Relaxed structures from a DFT study of Cd on Cu's site at the top of the slip by 1/2[1-10] on (110) in Cu (Fm-3m)

They can include metastable forms and reference structures, such as a clean host or a free molecule. Learned potentials proposed many of the starting structures, and made any amorphous part.

A guest at one site (CdCu135), relaxed in r2SCAN with the slip held:
136
Lattice="5.0568 -7.1514 0 5.0568 7.1514 0 0 -1.7878 21.5596" pbc="T T T"
Cu 3.793 -5.363 0.706
Cu 6.32 -5.363 0.706
Cu 1.264 -1.79 0.705
Cu 3.793 -1.786 0.708
Cu 6.321 -1.786 0.708
Cu 8.849 -1.79 0.705
Cu 3.792 1.787 0.707
Cu 6.322 1.787 0.707
Cu 5.057 -7.152 1.96
Cu 2.529 -3.576 1.965
Cu 5.057 -3.573 1.966
Cu 7.584 -3.576 1.965
Cu 2.528 0 1.966
Cu 5.057 0.001 1.969
Cu 7.586 0 1.966
Cu 5.057 3.572 1.964
Cu 3.793 -5.363 3.22
Cu 6.321 -5.363 3.22
Cu 1.265 -1.79 3.219
Cu 3.793 -1.786 3.229
Cu 6.321 -1.786 3.229
Cu 8.849 -1.79 3.219
Cu 3.792 1.787 3.228
Cu 6.321 1.787 3.228
Cu 5.057 -7.152 4.464
Cu 2.529 -3.576 4.478
Cu 5.057 -3.573 4.478
Cu 7.585 -3.576 4.478
Cu 2.531 0 4.481
Cu 5.057 0.001 4.491
Cu 7.583 0 4.481
Cu 5.057 3.573 4.477
Cu 3.79 -5.367 5.729
Cu 6.324 -5.367 5.729
Cu 1.267 -1.786 5.729
Cu 8.846 -1.786 5.729
Cu 3.796 -1.788 5.753
Cu 6.318 -1.788 5.753
Cu 3.795 1.789 5.752
Cu 6.319 1.789 5.752
Cu 5.057 -7.152 6.955
Cu 2.529 -3.576 6.981
Cu 5.057 -3.589 6.981
Cu 7.584 -3.576 6.981
Cu 2.541 0 6.992
Cu 5.057 0.001 7.009
Cu 7.572 0 6.992
Cu 5.057 3.588 6.98
Cu 3.748 -5.346 8.248
Cu 6.366 -5.346 8.248
Cu 1.31 -1.807 8.247
Cu 8.803 -1.807 8.247
Cu 3.814 -1.82 8.304
Cu 6.299 -1.82 8.304
Cu 3.814 1.821 8.305
Cu 6.3 1.821 8.305
Cu 2.529 -3.575 9.482
Cu 5.057 -3.639 9.46
Cu 7.584 -3.575 9.482
Cu 2.647 0 9.454
Cu 5.057 0 9.47
Cu 7.467 0 9.454
Cu 5.057 3.64 9.459
Cd 5.057 -7.152 9.6
Cu 5.057 -1.814 10.94
Cu 5.057 1.815 10.94
Cu 2.485 -1.781 10.978
Cu 7.629 -1.781 10.978
Cu 2.484 1.781 10.978
Cu 7.629 1.781 10.978
Cu 5.057 -5.252 11.153
Cu 5.057 5.252 11.154
Cu 3.793 0 12.105
Cu 6.321 0 12.105
Cu 3.771 -3.525 12.186
Cu 6.342 -3.525 12.186
Cu 1.256 0 12.207
Cu 8.858 0 12.207
Cu 3.77 3.525 12.186
Cu 6.343 3.525 12.186
Cu 5.057 -1.762 13.442
Cu 5.057 1.763 13.442
Cu 5.057 -5.345 13.534
Cu 2.517 -1.776 13.462
Cu 7.596 -1.776 13.462
Cu 2.517 1.776 13.461
Cu 7.597 1.776 13.461
Cu 5.057 5.345 13.535
Cu 3.79 -3.558 14.715
Cu 6.324 -3.558 14.715
Cu 1.26 0 14.735
Cu 3.787 0 14.692
Cu 6.326 0 14.692
Cu 8.854 0 14.735
Cu 3.789 3.558 14.716
Cu 6.324 3.558 14.716
Cu 5.057 -5.353 16
Cu 2.524 -1.787 15.974
Cu 5.057 -1.777 15.965
Cu 7.589 -1.787 15.974
Cu 2.524 1.787 15.974
Cu 5.057 1.777 15.965
Cu 7.59 1.787 15.974
Cu 5.057 5.353 16
Cu 3.792 -3.568 17.232
Cu 6.322 -3.568 17.232
Cu 1.262 0 17.241
Cu 3.79 0 17.224
Cu 6.324 0 17.224
Cu 8.851 0 17.241
Cu 3.792 3.568 17.232
Cu 6.322 3.568 17.232
Cu 5.057 -5.358 18.5
Cu 2.526 -1.788 18.491
Cu 5.057 -1.783 18.487
Cu 7.587 -1.788 18.491
Cu 2.526 1.788 18.49
Cu 5.057 1.783 18.487
Cu 7.587 1.788 18.49
Cu 5.057 5.359 18.499
Cu 3.791 0 19.747
Cu 6.322 0 19.747
Cu 3.792 3.572 19.749
Cu 6.321 3.572 19.749
Cu 3.792 -3.572 19.75
Cu 6.321 -3.572 19.75
Cu 1.263 0 19.753
Cu 8.851 0 19.753
Cu 5.057 -5.36 21.011
Cu 2.527 -1.788 21.008
Cu 5.057 -1.786 21.008
Cu 7.586 -1.788 21.008
Cu 2.527 1.788 21.008
Cu 5.057 1.785 21.006
Cu 7.586 1.788 21.008
Cu 5.057 5.361 21.009

A guest at one site (CdCu135), relaxed in r2SCAN with the slip held:
136
Lattice="5.0568 -7.1514 0 5.0568 7.1514 0 0 -1.7878 21.5596" pbc="T T T"
Cu 3.793 -5.363 0.706
Cu 6.321 -5.364 0.699
Cu 1.264 -1.79 0.706
Cu 3.793 -1.788 0.704
Cu 6.321 -1.786 0.705
Cu 8.849 -1.788 0.704
Cu 3.792 1.788 0.706
Cu 6.321 1.788 0.707
Cu 5.056 -7.152 1.963
Cu 2.529 -3.577 1.968
Cu 5.057 -3.575 1.963
Cu 7.585 -3.575 1.963
Cu 2.529 -0.001 1.963
Cu 5.057 0.001 1.968
Cu 7.585 0.001 1.968
Cu 5.056 3.575 1.968
Cu 3.792 -5.364 3.231
Cu 6.321 -5.364 3.213
Cu 1.264 -1.788 3.228
Cu 3.793 -1.788 3.223
Cu 6.321 -1.787 3.228
Cu 8.849 -1.788 3.223
Cu 3.793 1.788 3.231
Cu 6.321 1.788 3.231
Cu 5.055 -7.148 4.479
Cu 2.527 -3.578 4.489
Cu 5.055 -3.579 4.479
Cu 7.587 -3.579 4.479
Cu 2.53 0.003 4.479
Cu 5.059 0.003 4.489
Cu 7.583 0.003 4.489
Cu 5.059 3.573 4.489
Cu 6.321 -5.364 5.718
Cu 1.264 -1.78 5.749
Cu 3.793 -1.788 5.731
Cu 6.321 -1.796 5.748
Cu 8.849 -1.788 5.731
Cu 3.787 -5.363 5.767
Cu 3.798 1.788 5.767
Cu 6.321 1.788 5.762
Cu 5.024 -7.176 6.988
Cu 2.515 -3.561 6.999
Cu 5.025 -3.551 6.988
Cu 7.617 -3.551 6.988
Cu 2.561 -0.024 6.988
Cu 5.07 -0.014 6.999
Cu 7.572 -0.014 6.999
Cu 5.07 3.59 6.999
Cu 3.716 -5.364 8.338
Cu 3.793 -1.788 8.275
Cu 6.321 -1.841 8.315
Cu 8.849 -1.788 8.275
Cu 1.264 -1.735 8.315
Cu 3.869 1.788 8.338
Cu 6.321 1.788 8.309
Cd 6.321 -5.363 8.416
Cu 2.486 -3.544 9.464
Cu 5.099 -0.032 9.464
Cu 7.543 -0.032 9.464
Cu 5.1 3.608 9.464
Cu 4.944 -7.221 9.557
Cu 4.943 -3.506 9.556
Cu 7.699 -3.506 9.556
Cu 2.641 -0.07 9.557
Cu 5.037 1.788 10.942
Cu 7.605 1.788 10.942
Cu 5.065 -5.363 10.997
Cu 2.523 -1.831 11.036
Cu 5.063 -1.744 11.036
Cu 7.579 -1.744 11.036
Cu 2.52 1.788 10.997
Cu 5.062 5.32 11.036
Cu 6.321 -3.565 12.144
Cu 1.264 -0.011 12.144
Cu 3.805 -3.585 12.153
Cu 3.781 0.009 12.153
Cu 6.321 0.041 12.157
Cu 8.861 0.009 12.153
Cu 6.321 3.535 12.156
Cu 3.78 3.566 12.153
Cu 5.048 1.788 13.447
Cu 7.594 1.788 13.447
Cu 5.065 -5.364 13.458
Cu 2.528 -1.797 13.47
Cu 5.058 -1.779 13.47
Cu 7.584 -1.779 13.47
Cu 2.521 1.788 13.458
Cu 5.058 5.355 13.47
Cu 3.796 -3.578 14.701
Cu 6.321 -3.573 14.7
Cu 1.264 -0.003 14.7
Cu 3.79 0.002 14.701
Cu 6.321 0.009 14.701
Cu 8.852 0.002 14.701
Cu 3.79 3.573 14.701
Cu 6.321 3.567 14.701
Cu 5.058 -5.364 15.966
Cu 2.528 -1.79 15.969
Cu 5.057 -1.785 15.969
Cu 7.585 -1.785 15.969
Cu 2.527 1.788 15.966
Cu 5.055 1.788 15.965
Cu 7.587 1.788 15.965
Cu 5.057 5.361 15.969
Cu 3.793 -3.576 17.223
Cu 6.321 -3.574 17.222
Cu 1.264 -0.001 17.221
Cu 3.792 0 17.223
Cu 6.321 0.002 17.223
Cu 8.85 0 17.223
Cu 3.792 3.575 17.223
Cu 6.321 3.574 17.223
Cu 5.057 -5.363 18.483
Cu 2.528 -1.789 18.485
Cu 5.057 -1.787 18.485
Cu 7.585 -1.787 18.485
Cu 2.528 1.788 18.483
Cu 5.056 1.788 18.484
Cu 7.586 1.788 18.484
Cu 5.057 5.363 18.485
Cu 3.793 -3.576 19.744
Cu 6.321 -3.575 19.744
Cu 1.264 0 19.742
Cu 3.792 0 19.745
Cu 6.321 0 19.745
Cu 8.85 0 19.745
Cu 3.792 3.576 19.744
Cu 6.321 3.575 19.744
Cu 5.057 -5.363 21.004
Cu 2.528 -1.789 21.004
Cu 5.057 -1.787 21.006
Cu 7.585 -1.787 21.006
Cu 2.528 1.788 21.004
Cu 5.057 1.787 21.005
Cu 7.585 1.787 21.005
Cu 5.057 5.363 21.004

A guest at one site (CdCu135), relaxed in r2SCAN with the slip held:
136
Lattice="5.0568 -7.1514 0 5.0568 7.1514 0 0 -1.7878 21.5596" pbc="T T T"
Cu 3.793 -5.361 0.694
Cu 6.321 -5.361 0.694
Cu 1.264 -1.791 0.694
Cu 3.792 -1.785 0.704
Cu 6.322 -1.785 0.704
Cu 8.85 -1.791 0.694
Cu 3.791 1.785 0.705
Cu 6.322 1.785 0.705
Cu 5.057 -7.152 1.937
Cu 2.529 -3.576 1.958
Cu 5.057 -3.57 1.961
Cu 7.585 -3.576 1.958
Cu 2.527 0 1.966
Cu 5.057 0 1.971
Cu 7.587 0 1.966
Cu 5.057 3.57 1.961
Cu 3.791 -5.362 3.211
Cu 6.322 -5.362 3.211
Cu 1.266 -1.79 3.212
Cu 3.793 -1.783 3.232
Cu 6.321 -1.783 3.232
Cu 8.848 -1.79 3.212
Cu 3.793 1.783 3.232
Cu 6.321 1.783 3.232
Cu 5.057 -7.152 4.421
Cu 2.529 -3.576 4.471
Cu 5.057 -3.575 4.479
Cu 7.585 -3.576 4.471
Cu 2.531 0 4.498
Cu 5.057 0.001 4.502
Cu 7.583 0 4.498
Cu 5.057 3.574 4.479
Cu 3.754 -5.315 5.727
Cu 6.359 -5.315 5.727
Cu 1.303 -1.836 5.727
Cu 8.811 -1.836 5.727
Cu 3.805 -1.808 5.764
Cu 6.309 -1.808 5.764
Cu 3.805 1.809 5.765
Cu 6.309 1.809 5.765
Cd 5.057 -7.151 7.033
Cu 2.528 -3.576 7.034
Cu 5.057 -3.602 7.025
Cu 7.585 -3.576 7.034
Cu 2.603 0 7.01
Cu 5.057 0 7.008
Cu 7.511 0 7.01
Cu 5.057 3.601 7.025
Cu 3.799 -1.802 8.324
Cu 6.315 -1.802 8.324
Cu 3.799 1.802 8.325
Cu 6.314 1.802 8.325
Cu 3.766 -5.326 8.405
Cu 6.347 -5.326 8.405
Cu 1.291 -1.825 8.404
Cu 8.823 -1.825 8.404
Cu 2.528 -3.575 9.532
Cu 7.585 -3.575 9.532
Cu 5.057 -3.55 9.507
Cu 2.551 0 9.477
Cu 5.057 -0.001 9.467
Cu 7.563 0 9.477
Cu 5.057 3.551 9.508
Cu 5.057 -7.151 9.617
Cu 5.057 -5.321 11.012
Cu 2.518 -1.77 10.991
Cu 5.057 -1.764 10.992
Cu 7.595 -1.77 10.991
Cu 2.518 1.77 10.99
Cu 5.057 1.764 10.991
Cu 7.596 1.77 10.99
Cu 5.057 5.321 11.012
Cu 3.786 -3.558 12.144
Cu 6.327 -3.558 12.144
Cu 1.252 0 12.144
Cu 8.862 0 12.144
Cu 3.786 3.557 12.144
Cu 6.327 3.557 12.144
Cu 3.788 0 12.157
Cu 6.326 0 12.157
Cu 5.057 -5.354 13.457
Cu 2.523 -1.786 13.452
Cu 5.057 -1.785 13.455
Cu 7.591 -1.786 13.452
Cu 2.523 1.786 13.452
Cu 5.057 1.785 13.455
Cu 7.591 1.786 13.452
Cu 5.057 5.354 13.457
Cu 3.791 -3.572 14.694
Cu 6.322 -3.572 14.694
Cu 1.262 0 14.694
Cu 3.791 0 14.698
Cu 6.323 0 14.698
Cu 8.852 0 14.694
Cu 3.792 3.572 14.694
Cu 6.322 3.572 14.694
Cu 5.057 -5.361 15.961
Cu 2.527 -1.788 15.961
Cu 5.057 -1.787 15.962
Cu 7.587 -1.788 15.961
Cu 2.527 1.788 15.96
Cu 5.057 1.786 15.962
Cu 7.586 1.788 15.96
Cu 5.057 5.361 15.96
Cu 3.792 -3.574 17.217
Cu 6.321 -3.574 17.217
Cu 1.263 0.001 17.215
Cu 3.792 -0.001 17.218
Cu 6.322 -0.001 17.218
Cu 8.85 0.001 17.215
Cu 3.793 3.574 17.216
Cu 6.321 3.574 17.216
Cu 5.057 -5.361 18.478
Cu 2.527 -1.788 18.479
Cu 5.057 -1.788 18.48
Cu 7.587 -1.788 18.479
Cu 2.528 1.788 18.478
Cu 5.057 1.786 18.479
Cu 7.586 1.788 18.478
Cu 5.057 5.363 18.475
Cu 3.792 -3.574 19.74
Cu 6.322 -3.574 19.74
Cu 1.263 0.001 19.736
Cu 3.792 -0.001 19.741
Cu 6.322 -0.001 19.741
Cu 8.85 0.001 19.736
Cu 3.793 3.574 19.736
Cu 6.32 3.574 19.736
Cu 5.057 -5.359 21
Cu 2.527 -1.788 21.001
Cu 5.057 -1.787 21.004
Cu 7.587 -1.788 21.001
Cu 2.528 1.788 20.998
Cu 5.057 1.783 21
Cu 7.585 1.788 20.998
Cu 5.057 5.363 20.991

A guest at one site (CdCu135), relaxed in r2SCAN with the slip held:
136
Lattice="5.0568 -7.1514 0 5.0568 7.1514 0 0 -1.7878 21.5596" pbc="T T T"
Cd 6.321 -5.364 0.715
Cu 1.264 -1.772 0.715
Cu 3.793 -1.788 0.715
Cu 6.321 -1.804 0.715
Cu 8.849 -1.788 0.715
Cu 3.867 1.788 0.715
Cu 6.321 1.788 0.715
Cu 8.775 1.788 0.715
Cu 5.02 -7.201 2.028
Cu 2.517 -3.561 1.987
Cu 5.02 -3.526 2.028
Cu 7.622 -3.526 2.028
Cu 2.565 -0.05 2.028
Cu 5.068 -0.015 1.987
Cu 7.574 -0.015 1.987
Cu 5.068 3.59 1.987
Cu 6.321 1.787 3.246
Cu 3.793 -5.364 3.251
Cu 6.321 -5.363 3.336
Cu 1.264 -1.793 3.273
Cu 3.792 -1.788 3.284
Cu 6.321 -1.782 3.273
Cu 8.85 -1.788 3.284
Cu 3.793 1.787 3.251
Cu 5.056 -7.154 4.539
Cu 2.529 -3.582 4.518
Cu 5.056 -3.573 4.539
Cu 7.586 -3.573 4.539
Cu 2.529 -0.003 4.539
Cu 5.056 0.006 4.518
Cu 7.586 0.006 4.518
Cu 5.056 3.57 4.518
Cu 3.795 -5.363 5.789
Cu 6.321 -5.363 5.821
Cu 1.264 -1.794 5.795
Cu 3.792 -1.788 5.798
Cu 6.321 -1.782 5.795
Cu 8.85 -1.788 5.798
Cu 3.791 1.788 5.789
Cu 6.321 1.787 5.783
Cu 5.057 -7.154 7.041
Cu 2.529 -3.579 7.031
Cu 5.057 -3.573 7.041
Cu 7.585 -3.573 7.041
Cu 2.528 -0.003 7.041
Cu 5.056 0.003 7.031
Cu 7.586 0.003 7.031
Cu 5.056 3.572 7.031
Cu 3.794 -5.364 8.342
Cu 1.264 -1.791 8.344
Cu 3.792 -1.788 8.345
Cu 6.321 -1.784 8.343
Cu 8.85 -1.788 8.345
Cu 3.791 1.788 8.342
Cu 6.321 1.787 8.338
Cu 6.321 -5.363 8.355
Cu 5.057 -7.153 9.496
Cu 2.528 -3.578 9.49
Cu 5.057 -3.573 9.496
Cu 7.585 -3.573 9.496
Cu 2.529 -0.002 9.496
Cu 5.057 0.002 9.491
Cu 7.585 0.002 9.491
Cu 5.057 3.573 9.49
Cu 5.057 -5.363 10.975
Cu 2.529 -1.791 10.974
Cu 5.057 -1.785 10.976
Cu 7.585 -1.785 10.976
Cu 2.528 1.789 10.975
Cu 5.056 1.787 10.976
Cu 7.585 1.787 10.976
Cu 5.057 5.36 10.974
Cu 3.793 -3.576 12.125
Cu 6.321 -3.573 12.124
Cu 1.264 -0.001 12.12
Cu 3.791 0 12.125
Cu 6.321 0.001 12.127
Cu 8.851 0 12.125
Cu 3.792 3.576 12.125
Cu 6.321 3.573 12.125
Cu 5.057 -5.362 13.431
Cu 2.528 -1.79 13.431
Cu 5.056 -1.786 13.435
Cu 7.586 -1.786 13.435
Cu 2.528 1.789 13.431
Cu 5.056 1.787 13.434
Cu 7.586 1.787 13.434
Cu 5.057 5.362 13.431
Cu 3.793 -3.576 14.672
Cu 6.321 -3.572 14.674
Cu 1.264 0 14.664
Cu 3.791 0 14.675
Cu 6.321 0.001 14.678
Cu 8.851 0 14.675
Cu 3.792 3.576 14.672
Cu 6.321 3.572 14.674
Cu 5.057 -5.361 15.935
Cu 2.528 -1.791 15.935
Cu 5.056 -1.784 15.944
Cu 7.586 -1.784 15.944
Cu 2.528 1.79 15.935
Cu 5.056 1.785 15.944
Cu 7.586 1.785 15.944
Cu 5.057 5.361 15.935
Cu 3.793 -3.576 17.192
Cu 6.321 -3.569 17.195
Cu 1.264 0 17.17
Cu 3.791 0 17.202
Cu 6.321 0 17.207
Cu 8.851 0 17.202
Cu 3.792 3.576 17.192
Cu 6.321 3.569 17.196
Cu 5.056 -5.361 18.448
Cu 2.53 -1.791 18.448
Cu 2.529 1.791 18.448
Cu 5.056 5.36 18.448
Cu 5.056 -1.782 18.469
Cu 7.586 -1.782 18.469
Cu 5.056 1.782 18.469
Cu 7.586 1.782 18.469
Cu 3.793 -3.576 19.707
Cu 6.321 -3.571 19.718
Cu 1.264 0 19.655
Cu 3.793 0 19.74
Cu 6.321 0.001 19.745
Cu 8.849 0 19.74
Cu 3.792 3.576 19.707
Cu 6.321 3.57 19.719
Cu 5.02 -5.314 20.962
Cu 2.565 -1.838 20.962
Cu 5.068 -1.803 21.002
Cu 7.574 -1.803 21.002
Cu 2.565 1.837 20.962
Cu 5.068 1.803 21.003
Cu 7.574 1.803 21.003
Cu 5.02 5.314 20.962

A guest at one site (CdCu135), relaxed in r2SCAN with the slip held:
136
Lattice="5.0568 -7.1514 0 5.0568 7.1514 0 0 -1.7878 21.5596" pbc="T T T"
Cu 1.253 -1.773 0.723
Cu 8.86 -1.773 0.723
Cu 3.803 1.773 0.722
Cu 6.31 1.773 0.722
Cu 3.756 -1.738 0.764
Cu 6.358 -1.738 0.764
Cu 1.301 1.738 0.764
Cu 8.813 1.738 0.764
Cu 5.057 -7.156 2.007
Cu 2.528 -3.576 1.985
Cu 7.585 -3.576 1.985
Cu 2.528 0 2.017
Cu 5.057 0.006 2.006
Cu 7.585 0 2.017
Cu 5.057 3.575 1.98
Cu 5.057 -3.575 2.069
Cu 3.792 -5.366 3.279
Cu 6.322 -5.366 3.279
Cu 1.265 -1.794 3.257
Cu 3.791 -1.785 3.279
Cu 6.322 -1.785 3.279
Cu 8.849 -1.794 3.257
Cu 3.792 1.793 3.257
Cu 6.322 1.793 3.257
Cu 5.057 -7.158 4.525
Cu 2.53 -3.576 4.519
Cu 5.057 -3.575 4.549
Cu 7.583 -3.576 4.519
Cu 2.528 0 4.528
Cu 5.057 0.006 4.524
Cu 7.585 0 4.528
Cu 5.057 3.575 4.513
Cu 3.793 -5.366 5.796
Cu 6.321 -5.366 5.796
Cu 1.265 -1.791 5.786
Cu 3.793 -1.785 5.796
Cu 6.321 -1.785 5.796
Cu 8.848 -1.791 5.786
Cu 3.791 1.791 5.786
Cu 6.322 1.791 5.786
Cu 5.057 -7.155 7.031
Cu 2.53 -3.576 7.03
Cu 5.057 -3.575 7.041
Cu 7.584 -3.576 7.03
Cu 2.528 0 7.033
Cu 5.057 0.004 7.031
Cu 7.585 0 7.033
Cu 5.057 3.575 7.027
Cu 3.793 -5.364 8.342
Cu 6.32 -5.364 8.342
Cu 1.265 -1.79 8.337
Cu 3.793 -1.786 8.342
Cu 6.321 -1.786 8.342
Cu 8.849 -1.79 8.337
Cu 3.792 1.789 8.337
Cu 6.322 1.789 8.337
Cu 5.057 -7.156 9.488
Cu 2.528 -3.576 9.488
Cu 5.057 -3.574 9.493
Cu 7.585 -3.576 9.488
Cu 2.528 0 9.49
Cu 5.057 0.003 9.489
Cu 7.585 0 9.49
Cu 5.057 3.574 9.487
Cu 5.057 -5.366 10.967
Cu 2.529 -1.788 10.971
Cu 5.057 -1.784 10.972
Cu 7.585 -1.788 10.971
Cu 2.528 1.788 10.972
Cu 5.057 1.789 10.973
Cu 7.585 1.788 10.972
Cu 5.057 5.36 10.971
Cu 3.793 -3.575 12.118
Cu 6.32 -3.575 12.118
Cu 1.264 -0.002 12.118
Cu 3.792 0.002 12.123
Cu 6.322 0.002 12.123
Cu 8.85 -0.002 12.118
Cu 3.792 3.575 12.123
Cu 6.322 3.575 12.123
Cu 5.057 -5.364 13.419
Cu 2.529 -1.788 13.427
Cu 5.057 -1.784 13.429
Cu 7.585 -1.788 13.427
Cu 2.527 1.788 13.43
Cu 5.057 1.788 13.433
Cu 7.586 1.788 13.43
Cu 5.057 5.359 13.429
Cu 3.793 -3.573 14.664
Cu 6.321 -3.573 14.664
Cu 1.264 -0.003 14.664
Cu 3.792 0.003 14.674
Cu 6.322 0.003 14.674
Cu 8.85 -0.003 14.664
Cu 3.791 3.573 14.674
Cu 6.322 3.573 14.674
Cu 5.057 -5.364 15.911
Cu 2.529 -1.788 15.932
Cu 5.057 -1.782 15.936
Cu 7.585 -1.788 15.932
Cu 2.527 1.788 15.941
Cu 5.057 1.788 15.947
Cu 7.587 1.788 15.941
Cu 5.057 5.357 15.936
Cu 3.792 -3.573 17.181
Cu 6.322 -3.573 17.181
Cu 1.265 -0.003 17.181
Cu 3.792 0.006 17.203
Cu 6.321 0.006 17.203
Cu 8.848 -0.003 17.181
Cu 3.792 3.57 17.203
Cu 6.322 3.57 17.203
Cu 5.057 -5.364 18.391
Cu 2.529 -1.788 18.443
Cu 7.585 -1.788 18.443
Cu 5.057 -1.783 18.453
Cu 2.529 1.788 18.475
Cu 5.057 1.788 18.48
Cu 7.585 1.788 18.475
Cu 5.057 5.358 18.454
Cu 3.756 -3.526 19.697
Cu 6.357 -3.526 19.697
Cu 1.301 -0.05 19.696
Cu 3.804 -0.015 19.737
Cu 6.31 -0.015 19.737
Cu 8.813 -0.05 19.696
Cu 3.803 3.591 19.738
Cu 6.31 3.591 19.738
Cd 5.057 -5.364 21.01
Cu 2.528 -1.788 21.01
Cu 5.057 -1.804 21.01
Cu 7.585 -1.788 21.01
Cu 2.602 1.788 21.01
Cu 5.057 1.788 21.01
Cu 7.511 1.788 21.01
Cu 5.057 5.38 21.01
